Relaxed crystal structures

Al2GeSb2 (P4/nmm), relaxed in r2SCAN+rVV10:
{"group": "P4/nmm", "origin": 2, "cell": {"a": 4.107, "c": 14.873}, "sites": [["Al", "2a", 0.75, 0.25, 0], ["Al", "2c", 0.25, 0.25, 0.2692], ["Ge", "2c", 0.25, 0.25, 0.1022], ["Sb", "2c", 0.25, 0.25, 0.5149], ["Sb", "2c", 0.25, 0.25, 0.7047]]}

Al2GeSb2 (Imm2), relaxed in r2SCAN+rVV10:
{"group": "Imm2", "cell": {"a": 4.28, "b": 21.526, "c": 6.056}, "sites": [["Ge", "2a", 0, 0, 0.02], ["Ge", "2b", 0.5, 0, 0.2418], ["Al", "4d", 0.5, 0.093, 0.4828], ["Sb", "4d", 0, 0.0965, 0.7449], ["Al", "4d", 0, 0.1987, -0.0043], ["Sb", "4d", 0.5, 0.1987, 0.2521]]}

Al2GeSb2 (I41md), relaxed in r2SCAN+rVV10:
{"group": "I4_1md", "cell": {"a": 4.321, "c": 29.969}, "sites": [["Ge", "4a", 0, 0, 0], ["Sb", "4a", 0, 0, 0.1962], ["Al", "4a", 0, 0, 0.3945], ["Sb", "4a", 0, 0, 0.5933], ["Al", "4a", 0, 0, 0.7909]]}

Al2GeSb2 (Pmn21), relaxed in r2SCAN+rVV10:
{"group": "Pmn2_1", "cell": {"a": 4.29, "b": 86.192, "c": 6.035}, "sites": [["Ge", "2a", 0, 0.0114, -0.0011], ["Ge", "2a", 0.5, 0.0114, 0.2411], ["Ge", "2a", 0.5, 0.0341, 0.4987], ["Ge", "2a", 0, 0.0341, 0.7409], ["Ge", "2a", 0, 0.0569, -0.0029], ["Ge", "2a", 0.5, 0.0567, 0.2369], ["Ge", "2a", 0.5, 0.0783, 0.51], ["Ge", "2a", 0, 0.0796, 0.7414], ["Al", "2a", 0, 0.1028, 0.9876], ["Sb", "2a", 0.5, 0.1035, 0.2507], ["Al", "2a", 0.5, 0.1292, 0.4989], ["Sb", "2a", 0, 0.1292, 0.7551], ["Al", "2a", 0, 0.1548, 0.9984], ["Sb", "2a", 0.5, 0.1548, 0.2532], ["Al", "2a", 0.5, 0.1804, 0.4987], ["Sb", "2a", 0, 0.1804, 0.7531], ["Al", "2a", 0, 0.206, 0.9987], ["Sb", "2a", 0.5, 0.2059, 0.2532], ["Al", "2a", 0.5, 0.2315, 0.4987], ["Sb", "2a", 0, 0.2315, 0.7532], ["Al", "2a", 0, 0.2571, 0.9988], ["Sb", "2a", 0.5, 0.2571, 0.2532], ["Al", "2a", 0.5, 0.2827, 0.4988], ["Sb", "2a", 0, 0.2827, 0.7532], ["Al", "2a", 0, 0.3082, 0.9988], ["Sb", "2a", 0.5, 0.3082, 0.2533], ["Al", "2a", 0.5, 0.3338, 0.4989], ["Sb", "2a", 0, 0.3338, 0.7533], ["Al", "2a", 0, 0.3594, 0.9989], ["Sb", "2a", 0.5, 0.3594, 0.2534], ["Al", "2a", 0.5, 0.3849, 0.4989], ["Sb", "2a", 0, 0.3849, 0.7534], ["Al", "2a", 0, 0.4105, 0.999], ["Sb", "2a", 0.5, 0.4105, 0.2534], ["Al", "2a", 0.5, 0.4361, 0.499], ["Sb", "2a", 0, 0.4361, 0.7535], ["Al", "2a", 0, 0.4616, 0.999], ["Sb", "2a", 0.5, 0.4616, 0.2535], ["Al", "2a", 0.5, 0.4872, 0.499], ["Sb", "2a", 0, 0.4872, 0.7535]]}

Al2GeSb2 (P-42m), relaxed in r2SCAN+rVV10:
{"group": "P-42m", "cell": {"a": 6.057, "c": 60.755}, "sites": [["Ge", "1a", 0, 0, 0], ["Ge", "1d", 0.5, 0.5, 0], ["Ge", "4n", 0.2516, 0.2516, 0.022], ["Ge", "4m", 0, 0.5, 0.0441], ["Ge", "4n", 0.2524, 0.2524, -0.0663], ["Ge", "2g", 0, 0, 0.087], ["Al", "2h", 0.5, 0.5, 0.0881], ["Sb", "4n", 0.2473, 0.2473, 0.114], ["Al", "4m", 0, 0.5, 0.1396], ["Sb", "4n", 0.2524, 0.2524, -0.1654], ["Al", "2g", 0, 0, 0.1908], ["Al", "2h", 0.5, 0.5, 0.1914], ["Sb", "4n", 0.2488, 0.2488, 0.2169], ["Al", "4m", 0, 0.5, 0.2426], ["Sb", "4n", 0.2503, 0.2503, -0.2683], ["Al", "2g", 0, 0, 0.294], ["Al", "2h", 0.5, 0.5, 0.2941], ["Sb", "4n", 0.2498, 0.2498, 0.3198], ["Al", "4m", 0, 0.5, 0.3456], ["Sb", "4n", 0.25, 0.25, -0.3713], ["Al", "2g", 0, 0, 0.397], ["Al", "2h", 0.5, 0.5, 0.397], ["Sb", "4n", 0.25, 0.25, 0.4228], ["Al", "4m", 0, 0.5, 0.4485], ["Sb", "4n", 0.25, 0.25, -0.4743], ["Al", "1c", 0, 0, 0.5], ["Al", "1b", 0.5, 0.5, 0.5]]}

Al2GeSb2 (P3m1), relaxed in r2SCAN+rVV10:
{"group": "P3m1", "cell": {"a": 4.29, "c": 140.185}, "sites": [["Sb", "1a", 0, 0, 0], ["Ge", "1a", 0, 0, 0.0191], ["Ge", "1b", "1/3", "2/3", 0.0238], ["Ge", "1b", "1/3", "2/3", 0.0414], ["Ge", "1c", "2/3", "1/3", 0.0464], ["Ge", "1c", "2/3", "1/3", 0.064], ["Ge", "1a", 0, 0, 0.0691], ["Ge", "1a", 0, 0, 0.0867], ["Ge", "1b", "1/3", "2/3", 0.0918], ["Ge", "1b", "1/3", "2/3", 0.1094], ["Ge", "1c", "2/3", "1/3", 0.1145], ["Ge", "1c", "2/3", "1/3", 0.1321], ["Ge", "1a", 0, 0, 0.1373], ["Ge", "1a", 0, 0, 0.1549], ["Ge", "1b", "1/3", "2/3", 0.16], ["Ge", "1b", "1/3", "2/3", 0.1776], ["Ge", "1c", "2/3", "1/3", 0.1829], ["Al", "1c", "2/3", "1/3", 0.2008], ["Sb", "1b", "1/3", "2/3", 0.2076], ["Al", "1b", "1/3", "2/3", 0.2265], ["Sb", "1a", 0, 0, 0.2332], ["Al", "1a", 0, 0, 0.2521], ["Sb", "1c", "2/3", "1/3", 0.2587], ["Al", "1c", "2/3", "1/3", 0.2777], ["Sb", "1b", "1/3", "2/3", 0.2843], ["Al", "1b", "1/3", "2/3", 0.3033], ["Sb", "1a", 0, 0, 0.3099], ["Al", "1a", 0, 0, 0.3288], ["Sb", "1c", "2/3", "1/3", 0.3354], ["Al", "1c", "2/3", "1/3", 0.3544], ["Sb", "1b", "1/3", "2/3", 0.361], ["Al", "1b", "1/3", "2/3", 0.38], ["Sb", "1a", 0, 0, 0.3866], ["Al", "1a", 0, 0, 0.4055], ["Sb", "1c", "2/3", "1/3", 0.4121], ["Al", "1c", "2/3", "1/3", 0.4311], ["Sb", "1b", "1/3", "2/3", 0.4377], ["Al", "1b", "1/3", "2/3", 0.4567], ["Sb", "1a", 0, 0, 0.4633], ["Al", "1a", 0, 0, 0.4822], ["Sb", "1c", "2/3", "1/3", 0.4888], ["Al", "1c", "2/3", "1/3", 0.5078], ["Sb", "1b", "1/3", "2/3", 0.5144], ["Al", "1b", "1/3", "2/3", 0.5334], ["Sb", "1a", 0, 0, 0.54], ["Al", "1a", 0, 0, 0.559], ["Sb", "1c", "2/3", "1/3", 0.5655], ["Al", "1c", "2/3", "1/3", 0.5845], ["Sb", "1b", "1/3", "2/3", 0.5911], ["Al", "1b", "1/3", "2/3", 0.6101], ["Sb", "1a", 0, 0, 0.6167], ["Al", "1a", 0, 0, 0.6357], ["Sb", "1c", "2/3", "1/3", 0.6422], ["Al", "1c", "2/3", "1/3", 0.6612], ["Sb", "1b", "1/3", "2/3", 0.6678], ["Al", "1b", "1/3", "2/3", 0.6868], ["Sb", "1a", 0, 0, 0.6934], ["Al", "1a", 0, 0, 0.7123], ["Sb", "1c", "2/3", "1/3", 0.7189], ["Al", "1c", "2/3", "1/3", 0.7379], ["Sb", "1b", "1/3", "2/3", 0.7445], ["Al", "1b", "1/3", "2/3", 0.7635], ["Sb", "1a", 0, 0, 0.7701], ["Al", "1a", 0, 0, 0.789], ["Sb", "1c", "2/3", "1/3", 0.7956], ["Al", "1c", "2/3", "1/3", 0.8146], ["Sb", "1b", "1/3", "2/3", 0.8212], ["Al", "1b", "1/3", "2/3", 0.8402], ["Sb", "1a", 0, 0, 0.8468], ["Al", "1a", 0, 0, 0.8657], ["Sb", "1c", "2/3", "1/3", 0.8723], ["Al", "1c", "2/3", "1/3", 0.8913], ["Sb", "1b", "1/3", "2/3", 0.8979], ["Al", "1b", "1/3", "2/3", 0.9169], ["Sb", "1a", 0, 0, 0.9234], ["Al", "1a", 0, 0, 0.9424], ["Sb", "1c", "2/3", "1/3", 0.949], ["Al", "1c", "2/3", "1/3", 0.968], ["Sb", "1b", "1/3", "2/3", 0.9746], ["Al", "1b", "1/3", "2/3", 0.9935]]}

Al2GeSb2 (P63/mmc), relaxed in r2SCAN+rVV10:
{"group": "P6_3/mmc", "cell": {"a": 4.228, "c": 16.886}, "sites": [["Ge", "2a", 0, 0, 0], ["Sb", "4f", "1/3", "2/3", 0.1028], ["Al", "4f", "2/3", "1/3", 0.1736]]}

Al2GeSb2 (P21), relaxed in r2SCAN+rVV10:
{"group": "P2_1", "cell": {"a": 9.587, "b": 6.062, "c": 9.586, "beta": 90.02}, "sites": [["Ge", "2a", 0.8719, 0, 0.9561], ["Ge", "2a", 0.0496, 0.2514, 0.8527], ["Al", "2a", 0.2387, 0.0134, 0.7592], ["Sb", "2a", 0.4473, 0.2495, 0.6506], ["Al", "2a", 0.5532, 0.499, 0.8506], ["Sb", "2a", 0.3431, 0.74, 0.9509], ["Al", "2a", 0.0444, -0.0122, 0.338], ["Sb", "2a", 0.2444, 0.2587, 0.2466], ["Al", "2a", 0.3471, 0.5081, 0.4515], ["Sb", "2a", 0.146, 0.7581, 0.5529]]}

Al2GeSb2 (Pmm2), relaxed in r2SCAN+rVV10:
{"group": "Pmm2", "cell": {"a": 4.287, "b": 4.29, "c": 121.281}, "sites": [["Ge", "1a", 0, 0, 0], ["Ge", "1b", 0, 0.5, 0.0106], ["Ge", "1d", 0.5, 0.5, 0.0215], ["Ge", "1c", 0.5, 0, 0.0325], ["Ge", "1a", 0, 0, 0.0434], ["Ge", "1b", 0, 0.5, 0.0544], ["Ge", "1d", 0.5, 0.5, 0.0654], ["Ge", "1c", 0.5, 0, 0.0764], ["Ge", "1a", 0, 0, 0.0874], ["Ge", "1b", 0, 0.5, 0.0984], ["Ge", "1d", 0.5, 0.5, 0.1094], ["Ge", "1c", 0.5, 0, 0.1204], ["Ge", "1a", 0, 0, 0.1314], ["Ge", "1b", 0, 0.5, 0.1424], ["Ge", "1d", 0.5, 0.5, 0.1535], ["Ge", "1c", 0.5, 0, 0.1645], ["Al", "1a", 0, 0, 0.1752], ["Sb", "1b", 0, 0.5, 0.1882], ["Al", "1d", 0.5, 0.5, 0.2011], ["Sb", "1c", 0.5, 0, 0.214], ["Al", "1a", 0, 0, 0.2269], ["Sb", "1b", 0, 0.5, 0.2398], ["Al", "1d", 0.5, 0.5, 0.2526], ["Sb", "1c", 0.5, 0, 0.2656], ["Al", "1a", 0, 0, 0.2784], ["Sb", "1b", 0, 0.5, 0.2913], ["Al", "1d", 0.5, 0.5, 0.3042], ["Sb", "1c", 0.5, 0, 0.3171], ["Al", "1a", 0, 0, 0.3299], ["Sb", "1b", 0, 0.5, 0.3428], ["Al", "1d", 0.5, 0.5, 0.3557], ["Sb", "1c", 0.5, 0, 0.3686], ["Al", "1a", 0, 0, 0.3814], ["Sb", "1b", 0, 0.5, 0.3943], ["Al", "1d", 0.5, 0.5, 0.4072], ["Sb", "1c", 0.5, 0, 0.4201], ["Al", "1a", 0, 0, 0.433], ["Sb", "1b", 0, 0.5, 0.4458], ["Al", "1d", 0.5, 0.5, 0.4587], ["Sb", "1c", 0.5, 0, 0.4716], ["Al", "1a", 0, 0, 0.4845], ["Sb", "1b", 0, 0.5, 0.4974], ["Al", "1d", 0.5, 0.5, 0.5102], ["Sb", "1c", 0.5, 0, 0.5231], ["Al", "1a", 0, 0, 0.536], ["Sb", "1b", 0, 0.5, 0.5489], ["Al", "1d", 0.5, 0.5, 0.5617], ["Sb", "1c", 0.5, 0, 0.5746], ["Al", "1a", 0, 0, 0.5875], ["Sb", "1b", 0, 0.5, 0.6004], ["Al", "1d", 0.5, 0.5, 0.6132], ["Sb", "1c", 0.5, 0, 0.6261], ["Al", "1a", 0, 0, 0.639], ["Sb", "1b", 0, 0.5, 0.6519], ["Al", "1d", 0.5, 0.5, 0.6648], ["Sb", "1c", 0.5, 0, 0.6777], ["Al", "1a", 0, 0, 0.6905], ["Sb", "1b", 0, 0.5, 0.7034], ["Al", "1d", 0.5, 0.5, 0.7163], ["Sb", "1c", 0.5, 0, 0.7292], ["Al", "1a", 0, 0, 0.742], ["Sb", "1b", 0, 0.5, 0.7549], ["Al", "1d", 0.5, 0.5, 0.7678], ["Sb", "1c", 0.5, 0, 0.7807], ["Al", "1a", 0, 0, 0.7935], ["Sb", "1b", 0, 0.5, 0.8064], ["Al", "1d", 0.5, 0.5, 0.8193], ["Sb", "1c", 0.5, 0, 0.8322], ["Al", "1a", 0, 0, 0.8451], ["Sb", "1b", 0, 0.5, 0.858], ["Al", "1d", 0.5, 0.5, 0.8708], ["Sb", "1c", 0.5, 0, 0.8837], ["Al", "1a", 0, 0, 0.8966], ["Sb", "1b", 0, 0.5, 0.9095], ["Al", "1d", 0.5, 0.5, 0.9223], ["Sb", "1c", 0.5, 0, 0.9352], ["Al", "1a", 0, 0, 0.9481], ["Sb", "1b", 0, 0.5, 0.961], ["Al", "1d", 0.5, 0.5, 0.9739], ["Sb", "1c", 0.5, 0, 0.9868]]}

Al2GeSb2 (P-421m), relaxed in r2SCAN+rVV10:
{"group": "P-42_1m", "cell": {"a": 6.062, "c": 30.329}, "sites": [["Al", "4e", 0.2376, 0.7376, 0.1392], ["Al", "4e", 0.2492, 0.7492, 0.3454], ["Al", "4e", 0.2485, 0.7485, 0.7577], ["Al", "4e", 0.2497, 0.7497, 0.5515], ["Ge", "2a", 0, 0, 0], ["Ge", "2c", 0, 0.5, 0.093], ["Ge", "4e", 0.2654, 0.7654, 0.9563], ["Sb", "2c", 0, 0.5, 0.2935], ["Sb", "2c", 0, 0.5, 0.4999], ["Sb", "2c", 0, 0.5, 0.7057], ["Sb", "2c", 0, 0.5, 0.9082], ["Sb", "4d", 0, 0, 0.1908], ["Sb", "4d", 0, 0, 0.3969]]}
